Relaxed point defects in BiSb3Al4 (I-42m)

Each is one defect in a periodic cell, named by the atoms that it adds and removes. Nearby atoms may have rearranged, and its site needn't be the most stable one. Unless it was free, the lattice is the bulk crystal's, which may come from another functional.

One interstitial H atom (Al24Bi6HSb18, charge +1), relaxed in HSE06:
49
Lattice="3.1048 -9.3145 -6.1838 3.1048 9.3145 -6.1838 9.3145 -3.1048 6.1838" pbc="T T T"
Sb 6.225 -3.134 -9.274
Sb 6.189 3.114 -9.279
Al 4.665 -4.692 -7.762
Al 7.729 -1.517 -7.763
Al 4.689 1.513 -7.76
Sb 6.216 -6.207 -6.223
Bi 9.297 -3.114 -6.207
Sb 6.218 0.001 -6.212
Sb 6.203 6.192 -6.2
H 14.627 -3.984 -5.623
Al 4.707 -1.536 -4.666
Al 7.722 -4.688 -4.626
Al 10.875 -1.53 -4.65
Al 7.728 1.522 -4.633
Al 4.673 4.665 -4.649
Al 4.759 -7.661 -4.537
Al 13.734 -4.888 -4.461
Sb 3.135 0.011 -3.171
Sb 6.225 -9.335 -3.1
Sb 9.3 -6.219 -3.118
Sb 6.197 -3.111 -3.119
Sb 12.383 -3.089 -3.09
Sb 9.308 -0.008 -3.125
Sb 6.202 3.105 -3.123
Al 10.763 -10.742 -1.699
Al 1.679 -1.658 -1.702
Al 7.789 -7.789 -1.577
Al 4.631 -4.632 -1.58
Al 10.808 -4.639 -1.583
Al 7.785 -1.589 -1.606
Al 4.629 1.577 -1.601
Al 10.835 1.56 -1.601
Al 7.765 4.64 -1.599
Bi 0.29 0.285 -0.328
Sb 9.259 3.061 -0.068
Sb 9.304 -9.318 -0.014
Bi 6.203 -6.217 -0.019
Bi 12.406 -6.209 -0.027
Sb 9.295 -3.108 -0.034
Bi 6.191 -0.023 -0.046
Bi 12.409 -0.011 -0.034
Al 10.836 -7.795 1.541
Al 7.787 -4.629 1.532
Al 4.619 -1.588 1.534
Al 10.822 -1.592 1.52
Al 7.74 1.573 1.52
Sb 9.32 0.034 3.013
Sb 9.295 -6.222 3.051
Sb 6.195 -3.12 3.05

One interstitial H atom (Al24Bi6HSb18, atomic moments summing to 0.5 μB), loosely relaxed in HSE06:
49
Lattice="3.1048 -9.3145 -6.1838 3.1048 9.3145 -6.1838 9.3145 -3.1048 6.1838" pbc="T T T"
Sb 6.188 -3.172 -9.26
Sb 6.181 3.078 -9.307
Al 4.668 -4.738 -7.75
Al 7.724 -1.548 -7.798
Al 4.664 1.495 -7.776
Sb 6.263 -6.181 -6.194
Bi 9.317 -3.094 -6.21
Sb 6.23 -0.009 -6.248
Sb 12.4 -0.02 -6.206
Sb 6.182 6.171 -6.214
H 14.748 -3.778 -5.29
Al 4.731 -1.537 -4.687
Al 4.757 -7.673 -4.615
Al 7.758 -4.661 -4.622
Al 10.885 -1.536 -4.625
Al 7.721 1.51 -4.644
Al 4.65 4.659 -4.637
Al 13.791 -4.808 -4.476
Sb 3.15 -0.025 -3.182
Sb 6.202 -9.346 -3.134
Sb 9.3 -6.225 -3.115
Sb 6.197 -3.119 -3.117
Sb 9.298 -0.012 -3.118
Sb 6.196 3.093 -3.129
Sb 12.392 3.071 -3.14
Sb 12.329 -3.124 -3.047
Al 10.765 -10.769 -1.699
Al 1.654 -1.661 -1.701
Al 7.775 -7.816 -1.599
Al 4.608 -4.654 -1.6
Al 7.774 -1.594 -1.592
Al 4.61 1.571 -1.605
Al 10.822 1.562 -1.586
Al 7.764 4.631 -1.603
Al 10.779 -4.654 -1.541
Bi 0.428 0.416 -0.513
Sb 9.288 3.106 -0.061
Bi 6.196 -6.23 -0.036
Bi 12.416 -6.228 -0.024
Sb 9.271 -3.116 -0.001
Bi 6.187 -0.008 -0.046
Bi 12.397 -0.029 -0.027
Al 10.828 -7.81 1.531
Al 7.76 -4.643 1.547
Al 4.604 -1.593 1.506
Al 7.762 1.61 1.494
Al 10.812 -1.603 1.556
Sb 6.166 -3.116 3.039
Sb 9.287 0.045 3.004

One interstitial H atom (Al24Bi6HSb18, charge -1), relaxed in HSE06:
49
Lattice="3.1048 -9.3145 -6.1838 3.1048 9.3145 -6.1838 9.3145 -3.1048 6.1838" pbc="T T T"
Sb 6.273 -3.19 -9.283
Al 7.754 -1.546 -7.788
Al 4.708 1.51 -7.791
Al 4.758 -4.75 -7.741
Sb 6.236 -6.27 -6.158
Bi 9.322 -3.157 -6.227
Bi 3.139 -3.114 -6.239
Sb 6.215 -0.031 -6.221
Bi 15.372 -3.301 -6.022
Al 4.646 -7.822 -4.685
Al 10.903 -1.546 -4.683
Al 7.744 1.501 -4.657
Al 4.727 4.674 -4.69
Al 7.727 -4.697 -4.614
Al 4.684 -1.537 -4.618
Al 11.311 -7.37 -4.352
Al 13.556 -5.12 -4.347
H 12.433 -6.237 -3.456
Sb 9.312 -0.056 -3.154
Sb 6.186 3.062 -3.155
Sb 6.222 -9.339 -3.137
Sb 3.133 -6.234 -3.138
Sb 9.306 -6.174 -3.071
Sb 6.236 -3.085 -3.091
Sb 12.38 -3.092 -3.097
Sb 3.13 -0.009 -3.073
Al 10.897 1.525 -1.71
Al 7.768 4.637 -1.702
Al 7.802 -7.82 -1.602
Al 4.637 -4.631 -1.605
Al 10.905 -10.932 -1.52
Al 10.813 -4.595 -1.546
Al 1.543 -1.532 -1.526
Al 7.758 -1.521 -1.509
Al 4.698 1.524 -1.518
Sb 9.338 3.078 -0.279
Sb 9.346 -9.336 -0.047
Bi 6.227 -6.218 -0.034
Sb 3.142 -3.08 -0.043
Sb 9.308 -3.082 0.015
Bi 12.427 -0.015 -0.048
Bi 6.398 0.177 0.15
Al 10.874 -7.801 1.522
Al 4.702 -1.517 1.474
Al 7.796 -4.629 1.561
Al 10.873 -1.594 1.576
Sb 9.374 -6.203 3.038
Sb 6.219 -3.072 3.044
Sb 9.372 -0.061 3.137
